Relaxed point defects in YMoN3 (C2/c)

Each is one defect in a periodic cell, named by the atoms that it adds and removes. Nearby atoms may have rearranged, and its site needn't be the most stable one. Unless it was free, the lattice is the bulk crystal's, which may come from another functional.

As in place of one Mo atom (AsMo15N48Y16, atomic moments summing to 0.7 μB), loosely relaxed in r2SCAN:
80
Lattice="-10.9265 0 -0.0175 -2.2058 9.3969 5.7953 2.2058 9.3969 -5.7953" pbc="T T T"
N -4.92 9.367 -5.523
N -7.845 8.356 -4.929
Mo -1.492 8.519 -4.436
Y -3.823 11.271 -4.357
Mo -6.132 8.523 -4.27
Y 1.632 10.182 -4.333
N -5.499 6.958 -3.789
N 0.22 8.32 -3.779
N -0.029 11.648 -3.786
N -2.711 9.349 -3.183
N -0.548 4.745 -2.635
N -6.017 9.44 -2.633
N -0.536 14.12 -2.628
N -3.499 5.742 -2.031
N -8.703 7.106 -2.025
N -8.957 10.436 -2.025
N -3.227 11.823 -2.041
N -3.477 15.136 -2.018
Mo -8.025 14.916 -1.598
Y 0.556 2.86 -1.466
Y -4.922 3.876 -1.455
Mo -8.072 5.54 -1.511
Y -4.929 7.528 -1.453
Y -10.372 8.557 -1.465
Mo -2.595 10.256 -1.545
Y -4.899 13.254 -1.456
Mo -1.78 5.556 -1.382
Mo -7.239 10.268 -1.376
Y 0.535 12.208 -1.44
Mo -1.759 14.95 -1.372
N -6.615 2.435 -0.88
N -6.355 5.731 -0.884
N -1.142 7.116 -0.892
N -0.886 10.432 -0.881
N -6.605 11.832 -0.891
N -6.337 15.143 -0.924
N -1.117 16.507 -0.877
N -3.813 9.429 -0.289
N -9.237 14.09 -0.323
N -9.277 4.734 -0.24
N -1.656 4.641 0.257
N -7.11 9.364 0.266
N -1.646 14.042 0.27
N -9.84 2.323 0.89
N -4.587 3.645 0.881
N -4.337 6.964 0.869
N -10.047 8.349 0.867
N -9.798 11.65 0.871
N -4.597 13.043 0.88
N -4.345 16.356 0.873
As -9.086 3.885 1.36
Y -11.447 6.537 1.398
Mo -3.688 8.524 1.356
Y -6.019 11.255 1.447
Mo -9.16 13.216 1.35
Y -6.03 14.905 1.434
Mo -2.87 3.819 1.522
Y -6.023 5.517 1.454
Mo -8.333 8.544 1.52
Y -0.557 10.208 1.45
Mo -2.877 13.225 1.522
Y -11.467 15.945 1.451
N -7.468 3.657 2.01
N -7.675 6.996 2.012
N -1.974 8.33 2.005
N -2.244 11.662 2.008
N -7.446 13.035 2.01
N -10.283 4.669 2.492
N -4.901 9.358 2.617
N -10.375 14.034 2.617
N -8.217 9.453 3.166
N -10.91 7.075 3.742
N -11.163 10.44 3.777
N -5.433 11.822 3.784
Y -7.102 7.538 4.328
Y -1.65 8.556 4.335
Mo -4.78 10.262 4.263
Mo -9.443 10.266 4.418
N -3.066 10.451 4.92
N -6 9.417 5.506

As in place of one Mo atom (AsMo15N48Y16, charge +2, atomic moments summing to 0.7 μB), loosely relaxed in r2SCAN:
80
Lattice="-10.9265 0 -0.0175 -2.2058 9.3969 5.7953 2.2058 9.3969 -5.7953" pbc="T T T"
N -4.868 9.24 -5.559
N -7.874 8.391 -4.901
Y -3.552 11.045 -4.563
Mo -1.488 8.502 -4.365
Mo -6.146 8.501 -4.259
Y 1.614 10.221 -4.269
N -5.551 6.919 -3.814
N 0.236 8.374 -3.752
N -0.077 11.691 -3.744
N -2.726 9.213 -3.067
N -0.478 4.882 -2.658
N -0.52 14.268 -2.716
N -6.062 9.317 -2.557
N -3.359 11.791 -2.258
N -3.46 5.747 -2.076
N -3.474 15.136 -2.056
N -8.71 7.175 -1.999
N -8.981 10.477 -1.993
Mo -8.063 15.036 -1.568
Y -4.931 3.912 -1.504
Mo -8.024 5.618 -1.512
Y -4.834 7.56 -1.48
Mo -2.68 10.314 -1.531
Y -10.348 2.968 -1.427
Mo -1.76 5.599 -1.392
Y 0.495 8.594 -1.428
Mo -7.264 10.215 -1.354
Y 0.498 12.265 -1.424
Y -4.875 13.257 -1.364
Mo -1.744 15.006 -1.39
N -6.402 2.24 -1
N -6.324 15.168 -0.957
N -6.292 5.785 -0.883
N -0.982 10.529 -0.867
N -6.532 11.757 -0.913
N -1.181 16.576 -0.861
N -1.207 7.168 -0.82
N -9.257 14.13 -0.334
N -9.193 4.779 -0.201
N -3.894 9.632 -0.184
N -3.871 0.182 -0.116
N -1.637 4.619 0.212
N -1.628 14.028 0.218
N -7.201 9.334 0.327
N -4.209 7.051 0.822
N -4.278 16.347 0.832
N -4.602 3.711 0.859
N -10.131 8.397 0.893
N -9.81 11.709 0.869
N -4.558 13.068 0.864
N -9.419 1.995 1.11
N -8.253 2.093 1.278
Mo -9.149 13.261 1.341
Y -5.767 5.649 1.412
Mo -3.714 8.647 1.415
Y -6.002 11.237 1.436
Y -6.03 14.936 1.419
Mo -2.864 3.856 1.491
As -8.685 4.857 1.546
Y -0.748 6.605 1.505
Mo -8.428 8.405 1.465
Y -0.581 10.318 1.488
Mo -2.841 13.302 1.538
Y -11.47 15.976 1.477
N -7.891 6.661 1.735
N -7.424 13.049 1.962
N -2.02 8.505 2.062
N -2.214 11.773 2.118
N -10.28 4.898 2.472
N -4.945 9.33 2.738
N -10.349 14.084 2.652
N -8.252 9.19 3.14
N -10.96 7.206 3.832
N -11.152 10.507 3.831
N -5.423 11.851 3.778
Y -7.06 7.519 4.396
Y -1.688 8.667 4.396
Mo -9.422 10.141 4.382
Mo -4.812 10.326 4.354
N -3.09 10.572 5.002

C in place of one N atom (CMo16N47Y16, charge +1), loosely relaxed in r2SCAN:
80
Lattice="-10.9265 0 -0.0175 -2.2058 9.3969 5.7953 2.2058 9.3969 -5.7953" pbc="T T T"
N -4.843 9.269 -5.612
N -7.78 8.308 -5.011
Mo -1.448 8.5 -4.453
Y 1.689 10.168 -4.455
Y -3.783 11.243 -4.372
Mo -6.094 8.542 -4.314
N 0.288 8.307 -3.861
N 0.048 11.671 -3.816
N -5.489 7.003 -3.73
N -2.648 9.397 -3.212
N -6.044 9.51 -2.689
N -0.661 4.642 -2.605
N -0.6 14.049 -2.55
C -7.774 13.192 -2.373
N -8.972 10.306 -2.121
N -3.545 5.748 -1.951
N -8.718 7.064 -2.046
N -3.322 11.825 -2.004
N -3.545 15.157 -1.996
N -7.117 12.216 -1.687
Mo -2.609 10.279 -1.559
Y -10.3 2.819 -1.518
Y 0.513 8.555 -1.534
Mo -7.309 10.369 -1.524
Y -4.971 13.367 -1.479
Y -4.953 3.889 -1.402
Mo -8.157 5.536 -1.397
Mo -1.82 5.539 -1.353
Y -5 7.551 -1.434
Y 0.547 12.251 -1.435
Mo -8.094 14.892 -1.322
Mo -1.819 14.946 -1.339
N -1.142 7.118 -0.968
N -6.638 2.439 -0.866
N -0.883 10.471 -0.928
N -1.109 16.493 -0.931
N -6.414 5.734 -0.843
N -6.377 15.22 -0.756
N -3.822 9.402 -0.324
N -9.412 4.87 -0.029
N -9.414 14.384 0.031
N -7.091 9.655 0.229
N -1.654 4.736 0.343
N -1.716 14.077 0.327
N -9.657 2.174 0.768
N -9.989 8.429 0.776
N -9.773 11.704 0.8
N -4.687 12.98 0.819
N -4.573 3.633 0.892
N -4.34 6.984 0.882
N -4.322 16.338 0.911
Y -0.509 6.662 1.276
Mo -3.679 8.545 1.329
Mo -9.14 3.715 1.449
Mo -8.281 8.666 1.439
Y -0.531 10.247 1.389
Y -11.357 15.884 1.401
Y -6.006 5.54 1.465
Mo -9.24 13.234 1.502
Mo -2.956 13.192 1.517
Y -6.02 14.933 1.517
Mo -2.866 3.825 1.557
Y -6.043 11.281 1.631
N -7.389 3.645 1.939
N -7.605 7.12 1.935
N -1.936 8.364 1.934
N -2.261 11.649 1.964
N -7.487 13.072 2.058
N -4.893 9.379 2.604
N -10.507 13.858 2.839
N -8.179 9.548 3.102
N -10.927 6.816 3.505
N -11.13 10.385 3.71
N -5.453 11.806 3.836
Y -12.513 8.487 4.247
Y -7.177 7.59 4.336
Mo -4.756 10.235 4.261
Mo -9.422 10.269 4.387
N -3.018 10.414 4.847
N -5.981 9.385 5.481

C in place of one N atom (CMo16N47Y16, charge +3), loosely relaxed in r2SCAN:
80
Lattice="-10.9265 0 -0.0175 -2.2058 9.3969 5.7953 2.2058 9.3969 -5.7953" pbc="T T T"
N -4.95 9.411 -5.462
N -7.854 8.384 -4.883
Y -3.586 11.201 -4.465
Mo -1.502 8.537 -4.379
Y -9.305 10.218 -4.27
Mo -6.136 8.522 -4.213
N -5.459 6.96 -3.803
N 0.225 8.384 -3.761
N -0.102 11.641 -3.76
N -2.737 9.25 -3.075
C -8.259 13.314 -3.067
N -0.449 4.886 -2.761
N -6.069 9.361 -2.539
N -3.429 5.709 -2.136
N -3.182 11.822 -2.137
N -3.434 15.136 -2.087
N -8.721 7.103 -1.965
N -8.974 10.422 -1.972
Mo -7.956 5.562 -1.593
Mo -8.031 14.827 -1.649
Y 0.458 2.911 -1.535
Y -4.851 3.889 -1.531
Mo -1.731 5.575 -1.485
Y -4.752 7.543 -1.504
Mo -2.628 10.281 -1.491
Y -4.842 13.196 -1.458
Y 0.499 8.57 -1.431
Y 0.51 12.26 -1.403
Mo -1.699 14.989 -1.447
Mo -7.288 10.169 -1.289
N -6.407 2.299 -1.006
N -6.33 15.113 -1.009
N -6.227 5.772 -0.938
N -1.252 7.166 -0.893
N -6.562 11.724 -0.868
N -1.127 16.55 -0.896
N -0.926 10.448 -0.843
N -9.144 4.534 -0.415
N -9.22 14.143 -0.3
N -3.919 9.618 -0.177
N -1.612 4.595 0.13
N -1.568 13.995 0.147
N -7.283 9.241 0.387
N -4.531 3.699 0.808
N -4.09 7.01 0.839
N -9.782 11.685 0.846
N -4.537 13.064 0.823
N -4.3 16.378 0.829
N -10.195 8.337 0.907
Mo -9.09 13.231 1.323
Mo -2.816 3.815 1.446
Mo -8.751 4.62 1.4
Y -5.762 5.593 1.375
Y -1.094 6.687 1.407
Mo -3.747 8.648 1.423
Y -5.95 11.228 1.434
Mo -2.817 13.286 1.442
Y -6.014 14.903 1.353
Mo -8.506 8.278 1.497
Y -11.47 10.317 1.479
Y -0.572 15.955 1.47
N -10.272 3.163 1.749
N -8.014 6.455 1.712
N -7.35 3.665 1.85
N -7.37 13.014 1.956
N -2.052 8.583 2.098
N -2.225 11.746 2.05
N -10.287 14.133 2.543
N -5.016 9.272 2.735
N -2.675 4.879 3.006
N -8.362 9.061 3.18
N -10.999 6.883 3.547
N -11.148 10.504 3.849
N -5.324 11.821 3.777
Mo -4.771 10.27 4.342
Y -6.976 7.501 4.389
Y -12.535 8.608 4.406
Mo -9.419 10.186 4.426
N -3.033 10.471 5.008
N -6.056 9.558 5.627

C in place of one N atom (CMo16N47Y16, charge +2, atomic moments summing to 0.9 μB), loosely relaxed in r2SCAN:
80
Lattice="-10.9265 0 -0.0175 -2.2058 9.3969 5.7953 2.2058 9.3969 -5.7953" pbc="T T T"
N -4.94 9.407 -5.462
N -7.852 8.397 -4.886
Mo -1.506 8.536 -4.39
Y -3.615 11.22 -4.447
Y 1.614 10.226 -4.259
Mo -6.132 8.525 -4.219
N -5.464 6.956 -3.808
N 0.218 8.372 -3.77
N -0.124 11.631 -3.765
N -2.736 9.262 -3.09
C -8.277 13.265 -3.106
N -0.475 14.261 -2.772
N -0.451 4.885 -2.738
N -6.053 9.365 -2.55
N -3.437 5.71 -2.144
N -3.167 11.827 -2.122
N -3.427 15.155 -2.082
N -8.722 7.105 -1.982
N -8.973 10.411 -1.977
Mo -8.028 14.802 -1.689
Mo -7.979 5.558 -1.567
Y 0.499 2.93 -1.508
Y -4.867 3.898 -1.53
Mo -1.744 5.576 -1.479
Y -4.775 7.535 -1.507
Mo -2.617 10.277 -1.496
Y 0.506 8.559 -1.437
Y 0.53 12.246 -1.402
Y -4.823 13.201 -1.442
Mo -1.699 14.992 -1.436
Mo -7.275 10.182 -1.295
N -6.409 2.305 -0.99
N -6.33 15.093 -1.032
N -6.227 5.775 -0.942
N -1.262 7.17 -0.898
N -6.546 11.735 -0.867
N -1.109 16.549 -0.891
N -0.918 10.438 -0.845
N -9.159 4.565 -0.397
N -9.218 14.106 -0.316
N -3.903 9.612 -0.186
N -1.634 4.605 0.14
N -1.582 14.008 0.166
N -7.247 9.268 0.365
N -4.543 3.699 0.811
N -4.106 7.01 0.836
N -4.536 13.061 0.848
N -4.322 16.38 0.826
N -10.192 8.33 0.893
N -9.79 11.674 0.852
Mo -9.105 13.229 1.323
Y -6.03 14.898 1.345
Y -5.787 5.593 1.367
Y -1.048 6.684 1.401
Mo -3.74 8.642 1.414
Y -5.964 11.226 1.432
Mo -2.831 3.813 1.456
Mo -8.758 4.631 1.482
Mo -8.49 8.295 1.483
Y -11.468 10.304 1.477
Mo -2.817 13.285 1.466
Y -11.481 15.956 1.464
N -10.33 3.128 1.691
N -7.985 6.505 1.663
N -7.334 3.699 1.921
N -7.382 13.014 1.956
N -2.044 8.565 2.093
N -2.21 11.747 2.062
N -10.298 14.116 2.558
N -5.002 9.281 2.723
N -8.337 9.079 3.189
N -11.004 6.881 3.561
N -11.137 10.495 3.848
N -5.34 11.822 3.78
Mo -4.764 10.274 4.334
Y -6.998 7.503 4.38
Y -12.525 8.606 4.401
Mo -9.405 10.186 4.422
N -3.029 10.479 5.001
N -6.044 9.544 5.611

C in place of one N atom (CMo16N47Y16, charge -1), loosely relaxed in r2SCAN:
80
Lattice="-10.9265 0 -0.0175 -2.2058 9.3969 5.7953 2.2058 9.3969 -5.7953" pbc="T T T"
N -4.889 9.336 -5.558
N -7.822 8.349 -4.956
Mo -1.462 8.538 -4.454
Y -9.239 10.229 -4.395
Y -3.831 11.266 -4.356
Mo -6.113 8.529 -4.294
N -5.5 6.966 -3.784
N 0.26 8.344 -3.818
N -0.005 11.667 -3.806
N -2.671 9.401 -3.218
C -8.195 13.874 -3.035
N -5.984 9.447 -2.652
N -0.588 4.708 -2.601
N -0.604 14.097 -2.587
N -8.689 7.13 -2.052
N -8.913 10.422 -2.053
N -3.509 5.761 -2.002
N -3.264 11.835 -2.007
N -3.513 15.161 -2.005
Mo -2.572 10.286 -1.559
Y -10.337 2.842 -1.489
Mo -8.1 5.565 -1.498
Y 0.554 8.595 -1.486
Y -10.24 12.292 -1.492
Y -4.994 13.296 -1.479
Mo -8.084 14.973 -1.487
Y -4.917 3.887 -1.442
Mo -1.788 5.577 -1.354
Y -4.946 7.528 -1.445
Mo -7.211 10.235 -1.383
Mo -1.8 14.961 -1.348
N -6.604 2.428 -0.903
N -6.372 5.735 -0.869
N -1.122 7.139 -0.917
N -0.852 10.489 -0.927
N -6.597 11.789 -0.852
N -1.119 16.52 -0.903
N -6.34 15.147 -0.843
N -3.78 9.413 -0.314
N -9.349 4.819 -0.228
N -9.344 14.218 -0.179
N -7.08 9.305 0.249
N -1.686 4.695 0.3
N -1.681 14.097 0.318
N -9.741 2.231 0.802
N -10.029 8.372 0.827
N -9.777 11.67 0.839
N -4.596 3.634 0.881
N -4.349 6.969 0.87
N -4.611 13.036 0.883
N -4.335 16.373 0.897
Mo -3.673 8.526 1.336
Mo -9.17 3.801 1.377
Y -11.384 6.536 1.419
Y -0.547 10.227 1.403
Mo -9.191 13.235 1.401
Y -11.425 15.944 1.418
Mo -2.883 3.828 1.545
Y -6.02 5.512 1.461
Mo -8.323 8.527 1.505
Y -6.041 11.259 1.45
Mo -2.899 13.226 1.537
Y -6.016 14.911 1.45
N -7.427 3.655 2.004
N -7.714 6.96 2.01
N -1.957 8.331 1.969
N -2.229 11.664 1.997
N -7.462 13.061 2.025
N -4.884 9.384 2.585
N -10.437 13.99 2.687
N -8.2 9.455 3.141
N -10.893 7.127 3.683
N -11.139 10.435 3.726
N -5.448 11.826 3.776
Mo -4.78 10.266 4.238
Y -12.56 8.557 4.285
Y -7.163 7.527 4.356
Mo -9.432 10.26 4.394
N -3.063 10.458 4.882
N -5.998 9.413 5.477

C in place of one N atom (CMo16N47Y16, atomic moments summing to 0.6 μB), relaxed in r2SCAN:
80
Lattice="-10.9265 0 -0.0175 -2.2058 9.3969 5.7953 2.2058 9.3969 -5.7953" pbc="T T T"
N -4.873 9.308 -5.586
N -7.812 8.347 -4.969
Mo -1.455 8.532 -4.464
Y -9.24 10.223 -4.405
Y -3.819 11.25 -4.355
Mo -6.105 8.537 -4.305
N -5.501 6.976 -3.774
N 0.268 8.337 -3.828
N 0.002 11.67 -3.814
N -2.661 9.394 -3.22
C -8.213 13.733 -2.941
N -5.98 9.476 -2.675
N -0.59 4.703 -2.592
N -0.582 14.094 -2.58
N -8.915 10.413 -2.067
N -3.51 5.766 -1.989
N -8.687 7.116 -2.046
N -3.255 11.832 -2.023
N -3.513 15.158 -2.004
Mo -2.568 10.28 -1.565
Y -10.321 2.831 -1.511
Mo -8.098 5.56 -1.487
Y 0.554 8.598 -1.497
Y -10.244 12.282 -1.487
Y -4.92 3.886 -1.428
Mo -1.79 5.57 -1.352
Y -4.959 7.544 -1.442
Mo -7.212 10.254 -1.403
Y -4.947 13.277 -1.44
Mo -8.099 14.961 -1.434
Mo -1.794 14.961 -1.348
N -6.609 2.431 -0.888
N -6.374 5.735 -0.866
N -1.118 7.136 -0.917
N -0.85 10.48 -0.93
N -6.629 11.829 -0.871
N -6.357 15.141 -0.851
N -1.114 16.52 -0.911
N -3.786 9.416 -0.324
N -9.351 4.803 -0.2
N -9.368 14.251 -0.136
N -7.079 9.312 0.221
N -1.671 4.723 0.323
N -1.69 14.1 0.318
N -9.704 2.2 0.775
N -10.033 8.378 0.822
N -9.756 11.672 0.838
N -4.598 3.641 0.893
N -4.355 6.983 0.881
N -4.617 13.035 0.89
N -4.337 16.371 0.882
Mo -3.685 8.544 1.331
Mo -9.158 3.767 1.36
Y -0.536 6.623 1.388
Y -0.539 10.24 1.398
Mo -9.194 13.234 1.427
Y -11.412 15.936 1.409
Y -6.02 5.519 1.467
Mo -8.32 8.535 1.488
Y -6.067 11.267 1.456
Mo -2.901 13.229 1.542
Y -6.012 14.921 1.475
Mo -2.883 3.831 1.551
N -7.445 3.642 2.013
N -7.718 6.97 2.007
N -1.96 8.358 1.97
N -2.226 11.67 1.992
N -7.463 13.076 2.038
N -4.897 9.399 2.574
N -10.448 13.967 2.713
N -8.186 9.476 3.116
N -10.917 7.064 3.662
N -11.126 10.422 3.719
N -5.446 11.835 3.781
Mo -4.778 10.273 4.231
Y -7.155 7.541 4.347
Y -1.641 8.573 4.306
Mo -9.417 10.261 4.385
N -3.055 10.456 4.87
N -5.991 9.415 5.473

Hf in place of one Mo atom (HfMo15N48Y16, charge -2), loosely relaxed in r2SCAN:
80
Lattice="-10.9265 0 -0.0175 -2.2058 9.3969 5.7953 2.2058 9.3969 -5.7953" pbc="T T T"
N -4.864 9.289 -5.589
N -7.803 8.348 -4.978
Mo -1.458 8.515 -4.48
Y -9.183 10.273 -4.459
Mo -6.104 8.537 -4.312
Y -3.886 11.307 -4.319
N -5.512 6.967 -3.783
N 0.252 8.294 -3.837
N 0.027 11.681 -3.806
N -2.642 9.433 -3.263
N -8.395 13.987 -2.964
N -5.958 9.46 -2.668
N -0.615 4.65 -2.544
N -0.627 14.069 -2.548
N -8.634 7.148 -2.103
N -8.898 10.427 -2.08
N -3.515 5.764 -1.989
N -3.512 15.204 -1.967
N -3.187 11.827 -1.935
Mo -2.523 10.255 -1.574
Y -10.238 2.824 -1.451
Mo -8.112 5.566 -1.485
Y -10.331 8.567 -1.544
Y -10.246 12.271 -1.51
Mo -8.143 14.999 -1.454
Y -4.933 3.887 -1.417
Y -4.992 7.503 -1.434
Mo -7.197 10.247 -1.416
Y -4.898 13.275 -1.437
Mo -1.792 5.575 -1.33
Mo -1.803 14.98 -1.318
N -6.607 2.416 -0.893
N -1.102 7.138 -0.927
N -0.798 10.457 -0.945
N -6.604 11.813 -0.882
N -6.386 15.092 -0.857
N -1.082 16.528 -0.911
N -6.371 5.706 -0.835
N -3.746 9.353 -0.363
N -9.349 4.912 -0.255
N -9.395 14.287 -0.134
N -7.078 9.3 0.217
N -1.699 4.75 0.355
N -1.721 14.136 0.355
N -9.767 2.158 0.685
N -10.016 8.368 0.817
N -9.766 11.679 0.806
N -4.583 3.613 0.885
N -4.347 6.957 0.892
N -4.63 13.014 0.935
N -4.386 16.36 0.896
Mo -3.663 8.516 1.309
Y -11.401 6.563 1.431
Y -11.45 10.215 1.362
Mo -9.222 13.241 1.421
Y -11.377 15.949 1.405
Hf -9.197 3.828 1.469
Y -6.043 5.472 1.495
Mo -8.312 8.521 1.487
Y -6.096 11.264 1.458
Y -6.035 14.898 1.467
Mo -2.887 3.832 1.567
Mo -2.909 13.209 1.576
N -7.74 6.95 2.023
N -1.943 8.325 1.969
N -2.212 11.646 1.951
N -7.495 13.073 2.041
N -7.313 3.669 2.125
N -4.892 9.403 2.515
N -10.47 13.933 2.711
N -8.175 9.475 3.11
N -10.847 7.188 3.734
N -11.097 10.41 3.672
N -5.499 11.804 3.769
Mo -4.793 10.245 4.191
Y -12.555 8.598 4.281
Y -7.225 7.514 4.373
Mo -9.413 10.247 4.383
N -3.08 10.448 4.805
N -5.975 9.346 5.428

Hf in place of one Mo atom (HfMo15N48Y16), loosely relaxed in r2SCAN:
80
Lattice="-10.9265 0 -0.0175 -2.2058 9.3969 5.7953 2.2058 9.3969 -5.7953" pbc="T T T"
N -4.995 9.345 -5.515
N -7.907 8.401 -4.87
Mo -1.57 8.533 -4.418
Y -3.868 11.286 -4.39
Y 1.498 10.101 -4.267
Mo -6.172 8.495 -4.242
N -5.539 6.907 -3.84
N 0.156 8.329 -3.762
N -0.022 11.666 -3.724
N -5.84 12.262 -3.624
N -2.779 9.33 -3.159
N -0.547 4.861 -2.777
N -6.056 9.314 -2.559
N -3.495 5.704 -2.118
N -8.749 7.071 -2.036
N -8.985 10.405 -2.035
N -3.123 11.86 -2.019
N -3.459 15.214 -2.002
Y 0.479 2.95 -1.607
Mo -8.044 5.508 -1.581
Y -4.977 13.13 -1.565
Mo -8.187 15.016 -1.567
Y -4.931 3.878 -1.505
Mo -1.786 5.578 -1.463
Y -4.868 7.496 -1.491
Mo -2.599 10.277 -1.523
Y 0.519 12.217 -1.464
Y 0.498 8.503 -1.413
Mo -1.746 15.027 -1.411
Mo -7.287 10.157 -1.335
N -6.509 2.315 -0.962
N -6.392 15.064 -1.032
N -6.317 5.73 -0.906
N -1.271 7.155 -0.869
N -0.877 10.411 -0.868
N -1.135 16.584 -0.861
N -6.628 11.679 -0.795
N -9.253 4.565 -0.454
N -9.351 14.132 -0.297
N -3.886 9.58 -0.244
N -1.619 4.583 0.12
N -1.619 14.035 0.189
N -7.242 9.209 0.307
N -4.476 3.616 0.766
N -4.157 7.017 0.789
N -9.784 11.625 0.826
N -4.608 13.027 0.826
N -4.429 16.384 0.841
N -10.171 8.262 0.903
Mo -9.17 13.194 1.319
Y -6.071 14.854 1.343
Mo -2.811 3.814 1.435
Mo -3.715 8.624 1.361
Y -6.036 11.2 1.437
Mo -2.891 13.27 1.417
Hf -8.882 4.667 1.516
Y -5.754 5.535 1.468
Y -0.928 6.593 1.527
Mo -8.455 8.327 1.495
Y -0.559 10.256 1.466
Y -0.574 15.915 1.461
N -7.89 6.632 1.813
N -7.034 3.886 1.947
N -2.24 11.729 1.989
N -7.451 13.008 1.965
N -2.039 8.525 2.076
N -10.633 4.803 2.584
N -10.387 14.015 2.562
N -4.957 9.325 2.664
N -2.811 4.906 2.98
N -8.312 9.196 3.16
N -10.995 7.224 3.825
N -11.177 10.527 3.794
N -5.438 11.806 3.754
Mo -4.792 10.277 4.294
Y -7.137 7.459 4.361
Y -1.682 8.675 4.409
Mo -9.461 10.19 4.404
N -3.077 10.561 5.007
N -6.017 9.468 5.549

Hf in place of one Mo atom (HfMo15N48Y16, charge +2), loosely relaxed in r2SCAN:
80
Lattice="-10.9265 0 -0.0175 -2.2058 9.3969 5.7953 2.2058 9.3969 -5.7953" pbc="T T T"
N -4.938 9.282 -5.522
N -7.908 8.419 -4.879
Mo -1.556 8.487 -4.389
Y -3.637 11.119 -4.446
Mo -6.172 8.49 -4.255
Y 1.485 10.106 -4.255
N -5.58 6.899 -3.805
N 0.17 8.318 -3.749
N -0.073 11.661 -3.71
N -2.771 9.222 -3.089
N -0.526 4.891 -2.762
N -6.05 9.352 -2.593
N -3.499 5.723 -2.098
N -8.702 7.123 -2.055
N -3.184 11.793 -2.085
N -8.979 10.44 -2.035
N -3.476 15.119 -2.044
Y 0.46 2.958 -1.555
Mo -8.051 5.543 -1.605
Mo -8.172 15.013 -1.56
Y -4.938 3.871 -1.52
Y -4.884 7.515 -1.476
Mo -2.626 10.239 -1.489
Mo -1.788 5.582 -1.447
Y 0.499 8.499 -1.395
Mo -7.271 10.198 -1.366
Y 0.491 12.214 -1.441
Y -4.832 13.217 -1.359
Mo -1.739 15.005 -1.43
N -6.373 15.073 -1.035
N -6.471 2.275 -0.94
N -6.342 5.693 -0.85
N -6.542 11.737 -0.919
N -1.184 16.57 -0.867
N -1.272 7.145 -0.826
N -0.91 10.398 -0.844
N -9.305 4.675 -0.462
N -9.343 14.117 -0.312
N -3.923 9.6 -0.192
N -1.632 4.549 0.117
N -1.62 13.997 0.156
N -7.242 9.292 0.297
N -4.519 3.64 0.786
N -4.176 7.019 0.812
N -9.79 11.629 0.834
N -4.371 16.346 0.797
N -10.148 8.237 0.925
N -4.585 13.048 0.857
Mo -9.165 13.198 1.313
Mo -2.826 3.808 1.437
Y -5.714 5.566 1.434
Mo -3.749 8.633 1.408
Y -6.026 11.209 1.422
Y -6.08 14.903 1.379
Y -0.565 15.929 1.449
Hf -8.927 4.82 1.476
Mo -8.431 8.35 1.489
Y -11.477 10.255 1.481
Mo -2.853 13.286 1.455
N -8.093 2.806 1.563
Y -0.996 6.582 1.554
N -7.815 6.655 1.832
N -7.183 3.643 1.892
N -7.44 13.014 1.948
N -2.217 11.751 2.036
N -2.067 8.545 2.093
N -10.605 4.819 2.56
N -10.382 14.034 2.555
N -4.996 9.3 2.72
N -2.778 4.933 2.964
N -8.316 9.203 3.142
N -5.429 11.821 3.749
N -11.184 10.527 3.844
N -11.01 7.211 3.861
Y -7.119 7.46 4.333
Mo -4.832 10.294 4.335
Y -1.707 8.684 4.419
Mo -9.46 10.17 4.419
N -3.112 10.557 5.027
N -6.071 9.553 5.652

Hf in place of one Mo atom (HfMo15N48Y16, charge +4), loosely relaxed in r2SCAN:
80
Lattice="-10.9265 0 -0.0175 -2.2058 9.3969 5.7953 2.2058 9.3969 -5.7953" pbc="T T T"
N -5.016 9.414 -5.454
N -7.951 8.36 -4.806
Y -3.495 11.042 -4.523
Mo -1.587 8.406 -4.323
Mo -6.203 8.5 -4.222
Y 1.409 9.992 -4.182
N -5.525 6.922 -3.849
N -0.106 11.603 -3.658
N 0.124 8.191 -3.639
N -2.813 9.091 -3.004
N -0.451 4.938 -2.773
N -6.072 9.323 -2.548
N -3.452 5.688 -2.18
N -3.205 11.738 -2.216
N -3.41 15.044 -2.051
N -9.03 10.339 -1.979
N -8.745 6.91 -1.887
N -6.395 15.145 -1.675
Y -4.866 3.839 -1.563
Y -4.878 13.199 -1.582
Mo -8.293 14.957 -1.629
Y 0.303 2.93 -1.451
Mo -7.916 5.419 -1.509
Mo -1.754 5.555 -1.479
Y -4.748 7.537 -1.536
Mo -2.676 10.224 -1.47
Mo -7.281 10.252 -1.367
Y 0.457 12.096 -1.383
Mo -1.696 14.925 -1.418
Y -10.429 8.393 -1.301
N -6.486 2.339 -0.957
N -6.608 11.833 -1.013
N -6.214 5.732 -0.908
N -1.303 7.102 -0.762
N -0.966 10.336 -0.781
N -1.199 16.491 -0.814
N -0.96 1.121 -0.689
N -9.309 13.954 -0.3
N -8.936 4.339 -0.083
N -3.966 9.697 -0.119
N -3.88 0.206 -0.011
N -1.602 4.416 0.029
N -1.545 13.873 0.17
N -7.217 9.508 0.353
N -4.562 13.136 0.729
N -4.401 16.326 0.724
N -8.344 3.418 0.782
N -4.499 3.581 0.761
N -4.039 7.028 0.798
N -9.763 11.485 0.911
N -9.855 7.611 1.042
Mo -9.124 13.081 1.337
Mo -2.792 3.729 1.407
Y -5.577 5.539 1.417
Y -5.877 11.266 1.363
Mo -2.865 13.301 1.431
Y -6.063 14.892 1.362
Mo -8.286 8.503 1.549
Mo -3.763 8.655 1.453
Y -11.49 15.812 1.524
Y -1.218 6.545 1.602
Y -0.701 10.386 1.584
N -7.564 3.906 1.696
Hf -8.953 5.655 1.74
N -7.318 7.03 1.903
N -7.375 12.975 1.909
N -2.074 8.608 2.12
N -2.386 11.741 2.118
N -10.694 4.885 2.47
N -10.271 13.964 2.625
N -5.016 9.191 2.829
N -2.798 4.936 2.871
N -8.393 9.253 3.226
N -5.367 11.8 3.715
N -11.208 7.133 3.905
N -11.272 10.577 3.905
Y -6.936 7.531 4.239
Mo -4.867 10.277 4.396
Y -1.767 8.683 4.488
Mo -9.535 10.244 4.468
